Relaxed structures: I4/m Ti5Te4(110) on I4/mmm CaO2(001)

4 cells of Ti5Te4(110) on 10 of CaO2(001), with [001] along [120]; the film is strained by +2.0% and −2.1% in the plane and +0.1% along its normal. The learned potential PET-MAD placed the film on the substrate, for up to three pairs of terminations. DFT then relaxed up to 6 Å on each side of the interface, with the rest of the substrate held and the rest of the film rigid, and the same atoms of each slab alone.

The interface (60 Ca, 120 O, 32 Te and 40 Ti atoms), relaxed in r2SCAN+rVV10:
252
Lattice="3.2731 6.5462 0 -13.0925 6.5462 0 0 0 46.08" pbc="T T F"
O -3.276 3.264 6.534
O -0.003 3.264 6.534
O -9.822 6.537 6.534
O -6.549 6.537 6.534
O -3.276 6.537 6.534
O -0.003 6.537 6.534
O -9.822 9.81 6.534
O -6.549 9.81 6.534
O -3.276 9.81 6.534
O -9.822 13.084 6.534
Ca -1.639 1.629 7.356
Ca -8.185 4.902 7.356
Ca -4.912 4.902 7.356
Ca -1.639 4.902 7.356
Ca 1.634 4.902 7.356
Ca -11.459 8.175 7.356
Ca -8.185 8.175 7.356
Ca -4.912 8.175 7.356
Ca -1.639 8.175 7.356
Ca -8.185 11.449 7.356
O -3.273 3.267 8.043
O 0 3.267 8.043
O -9.82 6.54 8.043
O -6.547 6.54 8.043
O -3.273 6.54 8.043
O 0 6.54 8.043
O -9.82 9.813 8.043
O -6.546 9.813 8.043
O -3.273 9.813 8.043
O -9.82 13.086 8.043
O -1.651 1.641 9.896
O -8.197 4.914 9.896
O -4.924 4.914 9.896
O -1.651 4.914 9.896
O 1.622 4.914 9.896
O -11.47 8.188 9.896
O -8.197 8.188 9.896
O -4.924 8.188 9.896
O -1.651 8.188 9.896
O -8.197 11.461 9.896
Ca -3.283 3.274 10.657
Ca -0.01 3.274 10.657
Ca -9.829 6.547 10.657
Ca -6.556 6.547 10.657
Ca -3.283 6.547 10.657
Ca -0.01 6.547 10.657
Ca 3.264 6.547 10.657
Ca -9.829 9.82 10.657
Ca -6.556 9.82 10.657
Ca -3.283 9.82 10.657
O -1.637 1.637 11.393
O -8.183 4.91 11.393
O -4.91 4.91 11.393
O -1.637 4.91 11.393
O 1.637 4.91 11.393
O -11.456 8.183 11.393
O -8.183 8.183 11.393
O -4.91 8.183 11.393
O -1.637 8.183 11.393
O -8.183 11.456 11.393
O 0 0 13.206
O -6.546 3.273 13.206
O -3.273 3.273 13.206
O 0 3.273 13.206
O -9.819 6.546 13.206
O -6.546 6.546 13.206
O -3.273 6.546 13.206
O 0 6.546 13.206
O -9.819 9.819 13.206
O -6.546 9.819 13.206
Ca -1.637 1.637 13.958
Ca -8.183 4.91 13.958
Ca -4.91 4.91 13.958
Ca -1.637 4.91 13.958
Ca 1.637 4.91 13.958
Ca -11.456 8.183 13.958
Ca -8.183 8.183 13.958
Ca -4.91 8.183 13.958
Ca -1.637 8.183 13.958
Ca -8.183 11.456 13.958
O 0 0 14.71
O -6.546 3.273 14.71
O -3.273 3.273 14.71
O 0 3.273 14.71
O -9.819 6.546 14.71
O -6.546 6.546 14.71
O -3.273 6.546 14.71
O 0 6.546 14.71
O -9.819 9.819 14.71
O -6.546 9.819 14.71
O -1.637 1.637 16.523
O -8.183 4.91 16.523
O -4.91 4.91 16.523
O -1.637 4.91 16.523
O 1.637 4.91 16.523
O -11.456 8.183 16.523
O -8.183 8.183 16.523
O -4.91 8.183 16.523
O -1.637 8.183 16.523
O -8.183 11.456 16.523
Ca 0 0 17.275
Ca -6.546 3.273 17.275
Ca -3.273 3.273 17.275
Ca 0 3.273 17.275
Ca -9.819 6.546 17.275
Ca -6.546 6.546 17.275
Ca -3.273 6.546 17.275
Ca 0 6.546 17.275
Ca -9.819 9.819 17.275
Ca -6.546 9.819 17.275
O -1.637 1.637 18.027
O -8.183 4.91 18.027
O -4.91 4.91 18.027
O -1.637 4.91 18.027
O 1.637 4.91 18.027
O -11.456 8.183 18.027
O -8.183 8.183 18.027
O -4.91 8.183 18.027
O -1.637 8.183 18.027
O -8.183 11.456 18.027
O 0 0 19.84
O -6.546 3.273 19.84
O -3.273 3.273 19.84
O 0 3.273 19.84
O -9.819 6.546 19.84
O -6.546 6.546 19.84
O -3.273 6.546 19.84
O 0 6.546 19.84
O -9.819 9.819 19.84
O -6.546 9.819 19.84
Ca -1.637 1.592 20.47
Ca 1.651 4.848 20.498
Ca -8.186 4.862 20.475
Ca -1.655 4.866 20.507
Ca -8.197 8.146 20.506
Ca -4.905 8.114 20.507
Ca -4.923 4.81 20.892
Ca -11.461 8.11 20.89
Ca -1.634 8.102 20.896
Ca -8.176 11.398 20.897
O -3.213 3.153 21.326
O -0.046 3.183 21.312
O -9.757 6.45 21.324
O -6.595 6.441 21.313
O -3.287 6.433 21.32
O 0.028 6.396 21.31
O 3.202 6.461 21.325
O -9.819 9.733 21.323
O -6.527 9.684 21.315
O -3.347 9.71 21.319
O -1.662 4.808 23.102
O 1.644 4.917 23.106
O -8.169 8.115 23.115
O -4.957 8.151 23.09
O -1.657 1.606 23.206
O -8.208 4.863 23.189
O -4.95 4.838 23.306
O -1.627 8.077 23.289
O -11.475 8.181 23.292
O -8.162 11.415 23.311
Ca -0.001 3.23 23.654
Ca -6.547 6.473 23.683
Ca -3.292 6.461 23.716
Ca -0.01 6.505 23.671
Ca -3.248 9.726 23.713
Ca -9.804 9.793 23.73
Ca -6.575 9.787 23.719
Ca -3.362 3.228 23.823
Ca -9.863 6.535 23.762
Ca -9.749 13.056 23.754
O 1.593 4.809 24.591
O -1.562 4.893 24.584
O -8.176 8.127 24.608
O -4.898 8.076 24.579
O -1.63 1.571 24.703
O -8.175 4.812 24.683
O -5.241 2.746 25.814
O -11.187 6.946 25.814
O -3.809 5.667 25.933
O -9.226 10.449 25.979
Ti -11.45 7.354 27.402
Ti -2.408 9.171 27.411
Te 0.593 3.445 27.451
Te -6.843 5.159 27.523
Ti -4.128 5.812 27.536
Te 2.189 6.754 27.494
Te -5.134 8.426 27.514
Ti -9.778 10.724 27.501
Te -1.553 6.626 28.334
Te -3.169 3.322 28.411
Te -8.936 8.193 28.36
Te -7.261 11.495 28.438
Ti -0.844 2.152 29.476
Ti 0.757 5.415 29.469
Ti -6.61 7.096 29.501
Ti -4.957 10.349 29.508
Ti -5.415 4.423 29.989
Ti -3.742 7.74 30.003
Ti -11.146 9.305 29.986
Ti -9.499 12.614 29.986
Ti -2.543 5.086 30.438
Ti -0.932 8.306 30.446
Ti -8.302 9.924 30.44
Ti -9.913 6.703 30.463
Te -0.255 3.9 31.537
Te 1.379 7.166 31.526
Te -7.618 5.547 31.555
Te -5.988 8.815 31.562
Ti -5.014 6.283 32.204
Ti -12.378 7.92 32.204
Ti -3.377 9.556 32.204
Ti -10.742 11.193 32.204
Te -3.979 3.712 32.404
Te -2.343 6.985 32.404
Te -9.707 8.621 32.404
Te -8.071 11.895 32.404
Te -0.307 1.881 34.734
Te 1.329 5.154 34.734
Te -6.035 6.791 34.734
Te -4.399 10.064 34.734
Ti -5.002 4.222 34.938
Ti -3.365 7.495 34.938
Ti -10.73 9.131 34.938
Ti -9.093 12.404 34.938
Te -2.364 4.949 35.549
Te -9.729 6.586 35.549
Te -0.728 8.223 35.549
Te -8.092 9.859 35.549
Ti -0.105 3.822 36.712
Ti -7.469 5.459 36.712
Ti 1.532 7.095 36.712
Ti -5.833 8.732 36.712
Ti -4.558 6.053 37.09
Ti -11.922 7.689 37.09
Ti -2.921 9.326 37.09
Ti -10.286 10.962 37.09
Ti -3.304 3.374 37.625
Ti -1.667 6.647 37.625
Ti -9.032 8.283 37.625
Ti -7.395 11.556 37.625
Te -1.059 2.252 38.804
Te 0.578 5.526 38.804
Te -6.787 7.162 38.804
Te -5.15 10.435 38.804
Ti -5.771 4.609 39.042
Ti -4.134 7.882 39.042
Ti -11.499 9.518 39.042
Ti -9.862 12.792 39.042
Te -3.165 5.349 39.587
Te -10.53 6.986 39.587
Te -1.529 8.623 39.587
Te -8.893 10.259 39.587

The strained slab of I4/m Ti5Te4(110) alone (32 Te and 40 Ti atoms), relaxed in r2SCAN+rVV10:
72
Lattice="3.2731 6.5462 0 -13.0925 6.5462 0 0 0 25.6" pbc="T T F"
Te 0.554 3.492 6.798
Te -6.811 5.129 6.798
Te 2.191 6.766 6.798
Te -5.174 8.402 6.798
Ti -4.204 5.871 7.359
Ti -11.568 7.508 7.359
Ti -2.567 9.144 7.359
Ti -9.932 10.781 7.359
Te -3.205 3.326 7.568
Te -1.569 6.599 7.568
Te -8.933 8.236 7.568
Te -7.297 11.509 7.568
Ti -0.991 2.22 8.757
Ti 0.646 5.493 8.757
Ti -6.719 7.13 8.757
Ti -5.082 10.403 8.757
Ti -5.4 4.425 9.277
Ti -3.763 7.698 9.277
Ti -11.127 9.334 9.277
Ti -9.491 12.607 9.277
Ti -2.469 5.003 9.654
Ti -9.834 6.639 9.654
Ti -0.832 8.276 9.654
Ti -8.197 9.912 9.654
Te -0.227 3.885 10.817
Te -7.591 5.521 10.817
Te 1.41 7.158 10.817
Te -5.955 8.794 10.817
Ti -4.967 6.257 11.436
Ti -12.331 7.894 11.436
Ti -3.33 9.53 11.436
Ti -10.695 11.167 11.436
Te -3.933 3.686 11.636
Te -2.296 6.959 11.636
Te -9.661 8.595 11.636
Te -8.024 11.868 11.636
Te -0.261 1.855 13.966
Te 1.376 5.128 13.966
Te -5.989 6.765 13.966
Te -4.352 10.038 13.966
Ti -4.955 4.195 14.169
Ti -3.318 7.468 14.169
Ti -10.683 9.105 14.169
Ti -9.046 12.378 14.169
Te -2.318 4.923 14.781
Te -9.682 6.56 14.781
Te -0.681 8.196 14.781
Te -8.046 9.833 14.781
Ti -0.058 3.796 15.943
Ti -7.423 5.433 15.943
Ti 1.579 7.069 15.943
Ti -5.786 8.706 15.943
Ti -4.511 6.027 16.322
Ti -11.876 7.663 16.322
Ti -2.875 9.3 16.322
Ti -10.239 10.936 16.322
Ti -3.257 3.347 16.857
Ti -1.621 6.621 16.857
Ti -8.985 8.257 16.857
Ti -7.349 11.53 16.857
Te -1.012 2.226 18.036
Te 0.625 5.499 18.036
Te -6.74 7.136 18.036
Te -5.103 10.409 18.036
Ti -5.724 4.583 18.274
Ti -4.088 7.856 18.274
Ti -11.452 9.492 18.274
Ti -9.816 12.765 18.274
Te -3.119 5.323 18.819
Te -10.483 6.96 18.819
Te -1.482 8.596 18.819
Te -8.847 10.233 18.819
